Relaxed crystal structures

Mg4Te3S (I-42m), relaxed in r2SCAN+rVV10:
{"group": "I-42m", "cell": {"a": 6.25, "c": 12.402}, "sites": [["Mg", "8i", 0.2284, 0.2284, 0.1163], ["Te", "2b", 0, 0, 0.5], ["Te", "4d", 0, 0.5, 0.25], ["S", "2a", 0, 0, 0]]}

Zn4Te3S (Pmm2), relaxed in r2SCAN+rVV10:
{"group": "Pmm2", "cell": {"a": 4.181, "b": 8.383, "c": 5.867}, "sites": [["Zn", "1a", 0, 0, 0], ["Zn", "1b", 0, 0.5, 0.0544], ["Zn", "2h", 0.5, 0.2728, 0.4969], ["Te", "1c", 0.5, 0, 0.2657], ["Te", "2g", 0, 0.2622, 0.7637], ["S", "1d", 0.5, 0.5, 0.2618]]}
